Relaxed point defects in InBiS3 (Pnma)

Each is one defect in a periodic cell, named by the atoms that it adds and removes. Nearby atoms may have rearranged, and its site needn't be the most stable one. Unless it was free, the lattice is the bulk crystal's, which may come from another functional.

S in place of one In atom (Bi12In11S37, charge +1), loosely relaxed in r2SCAN+rVV10:
60
Lattice="9.5156 0 0 0 11.5787 0 0 0 12.3388" pbc="T T T"
Bi 2.289 2.875 0.201
Bi 1.986 6.752 0.293
Bi 1.963 10.594 0.289
S 5.356 2.89 1.209
S 5.34 6.796 1.215
S 5.356 10.577 1.219
S 9.163 2.893 1.355
S 9.076 6.715 1.504
S 9.073 10.648 1.516
S 2.46 0.976 2.112
S 2.456 4.79 2.107
S 2.346 8.671 2.224
In 4.967 0.956 2.78
In 4.965 4.836 2.77
In 4.846 8.69 2.831
In 0.176 0.973 3.321
In 0.178 4.827 3.322
In 0.111 8.687 3.444
S 7.187 0.939 4.063
S 7.185 4.851 4.055
S 7.131 8.69 4.063
S 4.325 2.9 4.701
S 4.307 6.738 4.681
S 4.301 10.639 4.681
S 0.616 2.896 4.893
S 0.562 6.712 5.012
S 0.567 10.663 5.015
Bi 6.787 2.896 5.853
Bi 6.635 6.803 5.917
Bi 6.619 10.57 5.933
Bi 2.79 1.048 6.296
Bi 2.82 4.764 6.301
Bi 2.227 8.697 6.456
S 5.212 0.977 7.519
S 5.229 4.807 7.524
S 5.146 8.681 7.524
S 9.101 8.683 7.532
S 8.767 1.256 7.647
S 8.752 4.521 7.656
S 2.321 2.9 8.132
S 2.362 6.672 8.232
S 2.351 10.707 8.238
S 8.971 2.889 8.853
In 0.017 6.796 9.24
In 0.012 10.555 9.25
In 4.501 2.888 9.41
In 4.657 6.714 9.42
In 4.649 10.652 9.413
S 7.182 2.891 10.156
S 7.153 6.713 10.192
S 7.153 10.667 10.186
S 0.575 0.864 11.004
S 4.216 0.983 11.017
S 4.221 4.799 11.015
S 0.576 4.908 10.996
S 0.48 8.68 11.039
S 4.332 8.688 11.013
Bi 6.913 8.692 12.022
Bi 7.695 0.942 12.16
Bi 7.703 4.85 12.151

Bi in place of one S atom (Bi13In12S35, charge -1), loosely relaxed in r2SCAN+rVV10:
60
Lattice="9.5156 0 0 0 11.5787 0 0 0 12.3388" pbc="T T T"
Bi 1.93 6.758 0.132
Bi 2.427 2.934 0.376
Bi 2.474 10.582 0.403
S 5.472 6.763 1.243
S 5.269 2.928 1.286
S 5.254 10.591 1.292
S 9.032 6.768 1.398
S 9.136 2.966 1.497
S 9.128 10.559 1.482
S 2.471 0.971 2.221
S 2.454 4.948 2.165
S 2.455 8.569 2.183
In 4.947 4.907 2.844
In 4.96 0.979 2.881
In 4.955 8.616 2.858
In 0.09 0.968 3.285
In 0.16 4.753 3.35
In 0.147 8.752 3.33
S 7.153 0.96 4.142
S 7.175 4.794 4.124
S 7.181 8.713 4.13
S 4.344 2.915 4.773
S 4.389 6.754 4.755
S 4.346 10.602 4.77
S 0.671 2.856 4.92
S 0.557 6.751 4.871
S 0.664 10.647 4.906
Bi 6.883 6.747 5.956
Bi 6.795 2.868 6.055
Bi 6.803 10.623 6.066
Bi 2.772 0.975 6.215
Bi 2.718 4.835 6.308
Bi 2.724 8.698 6.298
S 8.707 0.959 7.346
S 8.854 8.683 7.44
S 8.874 4.828 7.456
S 5.174 0.957 7.561
S 5.176 4.858 7.574
S 5.173 8.647 7.574
S 2.351 2.897 8.105
S 2.346 10.614 8.107
S 2.316 6.756 8.193
In 9.337 2.87 8.941
In 9.338 10.625 8.93
In 9.331 6.757 9.045
In 4.523 2.951 9.462
In 4.562 6.751 9.471
In 4.524 10.565 9.464
S 6.992 2.946 10.208
S 6.995 10.581 10.203
S 7.05 6.744 10.29
S 0.461 4.886 10.949
S 0.446 8.599 10.908
Bi 0.587 0.948 10.953
S 4.121 0.973 11.027
S 4.017 8.671 11.049
S 4.013 4.843 11.055
Bi 7.242 0.967 11.972
Bi 7.584 4.819 12.17
Bi 7.586 8.676 12.151

Bi in place of one In atom (Bi13In11S36, charge +2), relaxed in r2SCAN+rVV10:
60
Lattice="9.5156 0 0 0 11.5787 0 0 0 12.3388" pbc="T T T"
Bi 2.038 2.917 0.239
Bi 2.072 6.77 0.263
Bi 2.104 10.613 0.275
S 5.388 2.892 1.233
S 5.376 6.744 1.233
S 5.348 10.605 1.226
S 9.061 2.902 1.406
S 9.089 10.622 1.433
S 9.088 6.759 1.457
S 2.427 0.982 2.096
S 2.422 4.827 2.105
S 2.413 8.683 2.154
In 4.952 0.957 2.79
In 4.95 4.818 2.798
In 4.959 8.675 2.793
In 0.138 0.987 3.33
In 0.129 4.794 3.332
In 0.107 8.695 3.376
S 7.162 0.942 4.097
S 7.161 4.852 4.11
S 7.155 8.685 4.138
S 4.321 2.903 4.729
S 4.304 6.765 4.741
S 4.302 10.619 4.733
S 0.676 2.89 4.882
S 0.669 6.714 4.935
S 0.653 10.65 4.934
Bi 6.722 2.896 5.911
Bi 6.669 6.77 6.02
Bi 6.685 10.615 6.01
Bi 2.759 0.917 6.304
Bi 2.767 4.844 6.31
Bi 2.719 8.672 6.385
S 8.957 0.89 7.343
S 8.971 4.898 7.336
S 8.875 8.676 7.399
S 5.186 0.969 7.602
S 5.191 4.803 7.602
S 5.178 8.68 7.59
S 2.38 2.881 8.183
S 2.365 6.738 8.236
S 2.362 10.613 8.237
Bi 9.347 2.89 8.973
In 9.396 6.807 9.012
In 9.395 10.56 9
In 4.541 2.894 9.547
In 4.571 6.751 9.557
In 4.574 10.628 9.555
S 7.101 6.737 10.228
S 7.106 10.622 10.225
S 7.021 2.895 10.294
S 0.443 0.929 10.922
S 0.445 4.872 10.93
S 0.454 8.678 10.915
S 4.138 0.969 11.116
S 4.135 4.822 11.107
S 4.143 8.689 11.101
Bi 7.504 8.679 12.076
Bi 7.444 0.928 12.151
Bi 7.44 4.847 12.159

Bi in place of one In atom (Bi13In11S36, charge +1, atomic moments summing to 0.7 μB), relaxed in r2SCAN+rVV10:
60
Lattice="9.5156 0 0 0 11.5787 0 0 0 12.3388" pbc="T T T"
Bi 2.023 2.91 0.224
Bi 2.043 6.765 0.247
Bi 2.084 10.607 0.266
S 5.39 2.89 1.238
S 5.378 6.749 1.237
S 5.354 10.608 1.233
S 9.063 2.898 1.417
S 9.085 10.609 1.44
S 9.078 6.778 1.46
S 2.426 0.982 2.092
S 2.421 4.822 2.094
S 2.428 8.678 2.148
In 4.95 0.958 2.796
In 4.949 4.822 2.794
In 4.958 8.679 2.802
In 0.157 0.962 3.346
In 0.144 4.802 3.34
In 0.132 8.692 3.355
S 7.173 0.949 4.099
S 7.17 4.853 4.106
S 7.17 8.685 4.118
S 4.332 2.903 4.728
S 4.318 6.769 4.734
S 4.325 10.617 4.737
S 0.662 2.889 4.893
S 0.692 6.73 4.911
S 0.664 10.617 4.914
Bi 6.743 2.899 5.925
Bi 6.706 6.777 6.014
Bi 6.74 10.605 6.001
Bi 2.775 0.92 6.296
Bi 2.784 4.84 6.301
Bi 2.712 8.68 6.36
S 8.906 4.916 7.349
S 8.884 0.885 7.358
S 8.871 8.675 7.419
S 5.201 0.952 7.588
S 5.208 4.824 7.587
S 5.174 8.679 7.583
S 2.424 2.883 8.148
S 2.351 6.737 8.219
S 2.345 10.617 8.221
Bi 9.358 2.888 8.978
In 9.38 6.799 9.02
In 9.371 10.575 9.004
In 4.563 6.758 9.539
In 4.566 10.618 9.533
In 4.549 2.892 9.55
S 7.091 6.74 10.248
S 7.093 10.623 10.244
S 7.004 2.899 10.327
S 0.445 8.683 10.919
S 0.448 0.885 10.973
S 0.448 4.916 10.992
S 4.106 0.956 11.095
S 4.103 4.832 11.091
S 4.132 8.689 11.089
Bi 7.488 8.68 12.099
Bi 7.458 0.931 12.163
Bi 7.451 4.852 12.173

In in place of one S atom (Bi12In13S35, charge +1), loosely relaxed in r2SCAN+rVV10:
60
Lattice="9.5156 0 0 0 11.5787 0 0 0 12.3388" pbc="T T T"
Bi 1.88 3.022 0.114
Bi 2.666 6.757 0.192
Bi 1.897 10.609 0.17
S 5.361 2.739 1.181
S 5.423 10.75 1.209
S 5.218 6.759 1.295
S 9.035 2.971 1.419
S 9.048 6.795 1.414
S 8.967 10.593 1.507
S 2.34 1.02 2.035
S 2.389 4.809 2.067
S 2.407 8.689 2.119
In 4.805 4.72 2.908
In 4.81 8.788 2.856
In 4.786 0.988 2.975
In 0.2 0.888 3.343
In 0.135 5.004 3.253
In 0.082 8.627 3.262
S 7.196 0.938 4.012
S 7.174 4.809 3.953
S 7.089 8.64 4.002
S 4.261 10.609 4.684
S 4.386 2.907 4.751
S 4.269 6.671 4.765
S 0.467 2.93 4.864
S 0.594 6.796 4.931
S 0.597 10.553 4.909
Bi 7.238 2.888 5.806
Bi 6.751 6.702 5.863
Bi 6.649 10.601 5.885
Bi 2.878 4.774 6.398
Bi 2.352 8.649 6.391
Bi 2.179 0.954 6.57
S 8.856 4.895 7.416
S 5.153 8.566 7.407
S 8.96 8.712 7.382
S 5.192 0.824 7.541
S 9.045 0.968 7.497
S 5.253 4.764 7.635
S 2.345 6.724 8.255
S 2.353 2.889 8.37
S 2.318 10.576 8.367
In 9.416 3.059 9.003
In 9.372 6.82 8.995
In 4.791 10.398 9.082
In 9.311 10.524 9.105
In 4.653 6.655 9.426
In 4.817 2.744 9.484
S 7.117 6.782 10.233
S 7.317 2.899 10.331
S 7.038 10.777 10.288
S 0.355 8.722 10.92
S 0.551 0.923 10.968
S 0.511 4.937 10.952
S 4.297 8.718 10.965
S 4.102 4.835 11.094
In 4.249 0.897 11.698
Bi 7.604 4.912 12.142
Bi 7.295 8.759 12.069
Bi 7.734 1.05 12.307

In in place of one S atom (Bi12In13S35, charge +3), relaxed in r2SCAN+rVV10:
60
Lattice="9.5156 0 0 0 11.5787 0 0 0 12.3388" pbc="T T T"
Bi 7.814 0.973 0.033
Bi 1.825 3.014 0.137
Bi 1.85 6.745 0.223
Bi 1.816 10.486 0.158
S 5.474 2.752 1.294
S 5.287 6.757 1.309
S 5.454 10.74 1.286
S 9.076 2.914 1.469
S 9.044 6.751 1.488
S 9.069 10.599 1.49
S 2.488 0.977 1.977
S 2.403 4.806 2.062
S 2.401 8.674 2.063
In 4.811 4.79 2.957
In 4.798 8.727 2.957
In 4.785 0.971 3.137
In 0.299 0.95 3.287
In 0.193 4.93 3.323
In 0.186 8.567 3.333
S 7.254 0.959 3.985
S 7.212 4.827 3.984
S 7.189 8.673 3.982
S 4.404 2.94 4.782
S 4.322 6.744 4.759
S 4.383 10.586 4.776
S 0.543 2.902 4.909
S 0.548 10.581 4.913
S 0.638 6.744 5.01
Bi 7.178 2.908 5.809
Bi 7.056 10.596 5.79
Bi 6.872 6.743 5.869
Bi 2.727 4.813 6.391
Bi 2.516 8.669 6.465
Bi 2.281 0.963 6.625
S 8.979 8.667 7.441
S 9.08 0.96 7.509
S 8.9 4.831 7.456
S 5.246 4.88 7.484
S 5.193 8.592 7.454
S 5.146 0.959 7.653
S 2.368 6.718 8.307
S 2.368 2.944 8.394
S 2.361 10.572 8.419
In 9.398 6.743 9.05
In 9.339 2.984 9.084
In 4.863 10.457 9.116
In 9.335 10.515 9.101
In 4.845 3.009 9.165
In 4.689 6.75 9.38
S 7.103 6.775 10.211
S 7.106 2.769 10.332
S 7.096 10.752 10.313
S 0.553 0.96 10.919
S 4.311 4.745 11.01
S 0.367 4.831 10.964
S 0.37 8.674 10.975
S 4.304 8.77 10.999
In 4.423 0.974 11.905
Bi 6.897 4.831 12.063
Bi 6.849 8.717 12.077

In in place of one S atom (Bi12In13S35, charge +5), loosely relaxed in r2SCAN+rVV10:
60
Lattice="9.5156 0 0 0 11.5787 0 0 0 12.3388" pbc="T T T"
Bi 2.943 3.13 0.031
Bi 2.941 10.387 0.003
Bi 1.908 6.775 0.167
In 0.303 0.956 0.356
S 5.301 6.758 1.27
S 5.178 2.872 1.393
S 8.709 2.856 1.424
S 9.041 6.771 1.36
S 5.172 10.636 1.387
S 8.694 10.666 1.429
S 2.229 0.951 2.031
S 2.383 4.848 1.994
S 2.388 8.698 2.004
In 4.739 4.997 3.035
In 4.755 8.506 3.031
In 4.539 0.972 3.198
In 0.134 4.802 3.196
In 0.169 8.687 3.224
In 0.114 0.946 3.51
S 7.068 0.961 3.941
S 7.153 4.785 3.918
S 7.192 8.701 3.902
S 4.241 2.971 4.776
S 0.57 6.722 4.8
S 4.315 10.524 4.778
S 0.505 2.945 4.922
S 4.343 6.769 4.866
S 0.485 10.545 4.94
Bi 6.949 10.585 5.748
Bi 6.756 2.892 5.781
Bi 7.083 6.73 5.786
Bi 2.201 4.871 6.463
Bi 2.663 8.704 6.47
Bi 2.333 0.987 6.632
S 5.297 4.86 7.409
S 9.066 4.944 7.383
S 5.273 8.642 7.443
S 9 8.564 7.354
S 5.212 0.977 7.473
S 9.171 0.957 7.606
S 2.411 6.778 8.347
S 2.411 2.945 8.417
S 2.446 10.585 8.413
In 9.399 10.388 8.935
In 9.405 3.083 8.967
In 4.979 2.989 9.104
In 4.98 10.553 9.129
In 4.796 6.701 9.169
In 9.465 6.809 9.153
S 7.125 6.761 10.186
S 7.278 2.78 10.285
S 7.258 10.727 10.292
S 4.217 0.98 10.847
S 0.437 4.81 10.924
S 4.463 4.761 10.944
S 0.434 8.747 10.949
S 4.449 8.722 10.943
Bi 7.4 4.829 12.046
Bi 7.276 8.665 12.061
Bi 6.467 0.957 12.234

In in place of one S atom (Bi12In13S35, charge -1), relaxed in r2SCAN+rVV10:
60
Lattice="9.5156 0 0 0 11.5787 0 0 0 12.3388" pbc="T T T"
Bi 1.999 6.773 0.15
Bi 2.375 2.928 0.286
Bi 2.332 10.621 0.332
S 5.289 2.887 1.337
S 9.147 2.862 1.327
S 5.397 6.757 1.25
S 5.273 10.625 1.333
S 9.125 10.653 1.321
S 9.062 6.759 1.422
S 2.43 0.981 2.172
S 2.429 4.944 2.192
S 2.421 8.573 2.21
In 4.872 4.945 2.924
In 4.872 8.571 2.929
In 4.844 0.959 2.998
In 0.069 0.964 3.216
In 0.151 4.712 3.249
In 0.133 8.776 3.225
S 7.199 4.788 3.996
S 7.208 8.711 3.99
S 7.149 0.969 4.057
S 4.389 2.949 4.762
S 4.421 6.763 4.809
S 4.397 10.573 4.765
S 0.534 2.851 4.89
S 0.479 6.748 4.866
S 0.508 10.638 4.892
Bi 7.401 6.743 5.811
Bi 7.056 2.849 5.99
Bi 7.158 10.632 5.979
Bi 2.887 0.972 6.274
Bi 2.847 4.833 6.338
Bi 2.853 8.695 6.335
S 8.701 0.971 7.367
S 5.253 0.968 7.539
S 8.877 4.815 7.507
S 8.87 8.707 7.526
S 5.238 4.883 7.569
S 5.234 8.633 7.574
S 2.374 2.867 8.113
S 2.356 10.655 8.122
S 2.311 6.755 8.191
In 9.331 2.874 9.081
In 9.352 6.745 9.124
In 9.313 10.658 9.099
In 4.604 3.037 9.325
In 4.589 10.463 9.332
In 4.584 6.765 9.441
S 6.979 2.94 10.269
S 7.048 6.731 10.316
S 6.967 10.566 10.272
In 0.815 0.98 10.862
S 4.156 0.963 10.987
S 4.018 4.83 11.033
S 0.47 4.913 11
S 0.45 8.574 10.96
S 4.008 8.672 11.039
Bi 6.584 0.952 12.109
Bi 7.569 4.793 12.188
Bi 7.563 8.646 12.169

In in place of one S atom (Bi12In13S35, charge -3), loosely relaxed in r2SCAN+rVV10:
60
Lattice="9.5156 0 0 0 11.5787 0 0 0 12.3388" pbc="T T T"
Bi 1.988 6.766 0.235
Bi 2.086 2.839 0.271
Bi 2.098 10.733 0.265
S 5.463 6.754 1.227
S 5.385 2.932 1.276
S 5.364 10.567 1.264
S 9.139 2.993 1.545
S 9.024 6.768 1.451
S 9.104 10.554 1.49
S 2.487 0.969 2.176
S 2.473 4.933 2.216
S 2.448 8.626 2.203
In 5.019 0.952 2.801
In 4.959 4.874 2.822
In 4.944 8.639 2.825
In 0.142 0.975 3.333
In 0.169 8.723 3.335
In 0.196 4.788 3.383
S 7.198 0.967 4.127
S 7.203 4.788 4.112
S 7.211 8.715 4.095
S 4.402 2.898 4.741
S 4.465 6.764 4.734
S 4.406 10.615 4.73
S 0.679 2.868 4.949
S 0.519 6.763 4.946
S 0.641 10.635 4.925
Bi 7.024 6.746 5.916
Bi 6.903 2.825 6.109
Bi 6.953 10.639 6.095
Bi 2.895 0.967 6.166
Bi 2.851 4.83 6.252
Bi 2.84 8.695 6.252
S 8.638 0.961 7.369
S 5.234 0.952 7.521
S 8.852 4.805 7.519
S 8.844 8.737 7.521
S 5.22 4.877 7.568
S 5.217 8.641 7.567
S 2.393 2.902 8.024
S 2.39 10.605 8.032
S 2.319 6.751 8.141
In 9.412 2.854 9.045
In 9.352 6.762 9.061
In 9.433 10.671 9.065
In 4.467 2.961 9.486
In 4.536 6.741 9.477
In 4.488 10.515 9.479
S 6.909 2.958 10.18
S 6.938 10.563 10.187
S 7.054 6.735 10.294
S 3.9 0.945 10.921
In 0.361 0.983 11.047
S 0.46 4.913 11.022
S 0.455 8.554 10.965
S 3.97 8.626 11.047
S 3.955 4.856 11.054
Bi 7.047 0.967 11.93
Bi 7.54 4.806 12.175
Bi 7.549 8.68 12.156

In in place of one S atom (Bi12In13S35, charge +2, atomic moments summing to 0.6 μB), loosely relaxed in r2SCAN+rVV10:
60
Lattice="9.5156 0 0 0 11.5787 0 0 0 12.3388" pbc="T T T"
Bi 1.86 2.942 0.142
Bi 1.829 10.555 0.15
Bi 1.863 6.745 0.229
S 5.419 2.799 1.329
S 5.3 6.751 1.308
S 5.418 10.698 1.326
S 9.044 2.899 1.467
S 9.03 6.758 1.459
S 9.024 10.613 1.478
S 2.443 0.967 2.035
S 2.4 4.795 2.059
S 2.386 8.698 2.053
In 4.795 4.781 2.976
In 4.775 8.733 2.968
In 4.764 0.97 3.142
In 0.231 0.952 3.261
In 0.172 4.904 3.274
In 0.164 8.586 3.297
S 7.22 0.963 4.014
S 7.203 4.827 4.008
S 7.178 8.671 4.002
S 4.385 2.924 4.822
S 4.334 6.743 4.758
S 4.363 10.601 4.812
S 0.519 2.899 4.911
S 0.523 10.583 4.911
S 0.632 6.737 4.963
Bi 7.23 2.913 5.839
Bi 7.055 10.592 5.81
Bi 6.903 6.745 5.887
Bi 2.743 4.814 6.372
Bi 2.47 8.67 6.453
Bi 2.31 0.966 6.592
S 5.196 8.593 7.444
S 9.006 8.649 7.448
S 9.096 0.963 7.511
S 8.916 4.838 7.467
S 5.255 4.889 7.483
S 5.162 0.956 7.669
S 2.378 6.718 8.293
S 2.393 2.943 8.371
S 2.379 10.576 8.395
In 9.38 2.986 9.102
In 9.42 6.733 9.098
In 4.882 10.452 9.119
In 9.377 10.514 9.106
In 4.853 3.018 9.168
In 4.693 6.764 9.377
S 7.1 6.772 10.221
S 7.124 2.81 10.297
S 7.135 10.711 10.289
S 0.581 0.97 10.893
S 0.404 4.829 10.96
S 4.304 4.755 11.009
S 0.418 8.667 10.966
S 4.313 8.777 11.001
In 4.5 0.957 11.854
Bi 6.871 4.832 12.09
Bi 6.866 8.708 12.101
Bi 7.694 0.978 12.318

In in place of one S atom (Bi12In13S35, charge -2, atomic moments summing to 0.7 μB), relaxed in r2SCAN+rVV10:
60
Lattice="9.5156 0 0 0 11.5787 0 0 0 12.3388" pbc="T T T"
Bi 2.007 6.758 0.171
Bi 2.33 2.867 0.257
Bi 2.37 10.672 0.283
S 5.417 6.762 1.235
S 5.34 2.908 1.314
S 5.315 10.602 1.308
S 9.144 2.93 1.415
S 9.046 6.761 1.425
S 9.116 10.613 1.379
S 2.457 0.975 2.183
S 2.442 4.93 2.193
S 2.42 8.604 2.191
In 4.915 0.961 2.923
In 4.9 4.917 2.878
In 4.882 8.605 2.892
In 0.08 0.977 3.227
In 0.134 8.77 3.231
In 0.167 4.726 3.284
S 7.203 4.782 4.035
S 7.211 8.701 4.007
S 7.168 0.978 4.081
S 4.4 2.925 4.757
S 4.439 6.759 4.769
S 4.407 10.593 4.754
S 0.562 2.848 4.918
S 0.479 6.756 4.881
S 0.509 10.643 4.908
Bi 7.367 6.74 5.832
Bi 7.045 2.846 6.035
Bi 7.218 10.626 5.993
Bi 2.915 0.972 6.232
Bi 2.867 4.831 6.298
Bi 2.886 8.691 6.301
S 8.691 0.969 7.4
S 5.247 0.969 7.545
S 8.847 4.809 7.521
S 8.861 8.712 7.532
S 5.223 4.867 7.576
S 5.23 8.639 7.583
S 2.356 2.881 8.068
S 2.355 10.633 8.075
S 2.298 6.751 8.156
In 9.385 2.865 9.114
In 9.349 6.739 9.127
In 9.384 10.657 9.121
In 4.535 2.994 9.362
In 4.561 6.76 9.425
In 4.545 10.498 9.363
S 6.936 2.974 10.225
S 6.947 10.546 10.225
S 7.03 6.739 10.308
S 4.067 0.957 10.974
S 3.972 4.846 11.024
S 0.455 4.912 11.011
S 0.444 8.557 10.955
S 3.975 8.659 11.026
In 0.5 0.963 11.079
Bi 6.878 0.965 11.988
Bi 7.537 4.817 12.193
Bi 7.555 8.656 12.174

In in place of one Bi atom (Bi11In13S36, charge -2), relaxed in r2SCAN+rVV10:
60
Lattice="9.5156 0 0 0 11.5787 0 0 0 12.3388" pbc="T T T"
In 2.172 2.898 0.007
Bi 2.083 10.68 0.225
Bi 2.117 6.698 0.256
S 5.437 2.892 1.243
S 5.374 6.749 1.259
S 5.396 10.613 1.26
S 9.032 2.899 1.432
S 9.11 6.756 1.429
S 9.099 10.618 1.435
S 2.434 0.98 2.07
S 2.437 4.798 2.075
S 2.443 8.693 2.126
In 4.903 0.971 2.795
In 4.909 4.808 2.795
In 4.942 8.685 2.815
In 0.199 0.983 3.315
In 0.195 4.808 3.315
In 0.193 8.683 3.359
S 7.178 0.941 4.082
S 7.176 4.86 4.088
S 7.188 8.683 4.1
S 4.336 2.895 4.724
S 4.346 6.767 4.773
S 4.348 10.618 4.774
S 0.628 2.895 4.901
S 0.626 6.741 4.917
S 0.612 10.626 4.92
Bi 6.815 2.9 5.97
Bi 6.827 6.74 5.994
Bi 6.837 10.628 5.971
Bi 2.762 0.966 6.339
Bi 2.771 4.818 6.331
Bi 2.727 8.677 6.356
S 8.799 0.988 7.448
S 8.786 4.816 7.448
S 8.854 8.687 7.47
S 5.198 0.997 7.571
S 5.204 4.783 7.556
S 5.177 8.676 7.606
S 2.314 2.893 8.208
S 2.322 6.731 8.203
S 2.326 10.623 8.208
In 9.323 2.902 9.033
In 9.318 6.736 9.04
In 9.318 10.637 9.032
In 4.542 2.888 9.533
In 4.569 6.785 9.521
In 4.572 10.585 9.519
S 7.066 2.892 10.319
S 7.059 6.755 10.29
S 7.064 10.615 10.288
S 0.435 0.902 10.877
S 0.436 4.867 10.867
S 0.452 8.675 10.921
S 4.063 0.927 11.039
S 4.047 4.858 11.025
S 4.039 8.686 11.083
Bi 7.543 8.679 12.106
Bi 7.551 0.994 12.211
Bi 7.563 4.784 12.204
